Relaxed structures: bilayer Zr5P2S4

The layers stand free in vacuum.

One layer alone (2 P, 4 S and 5 Zr atoms), relaxed in r2SCAN+rVV10:
11
Lattice="3.6197 0 0 -1.8099 3.1348 0 0 0 48.6" pbc="T T F"
S 1.81 1.045 25.765
Zr 0 2.09 27.235
P 0 0 28.801
Zr 1.81 1.045 30.256
S 0 2.09 32.041
Zr 1.81 1.045 33.68
S 0 0 35.319
Zr 1.81 1.045 37.103
P 0 2.09 38.559
Zr 0 0 40.125
S 1.81 1.045 41.595
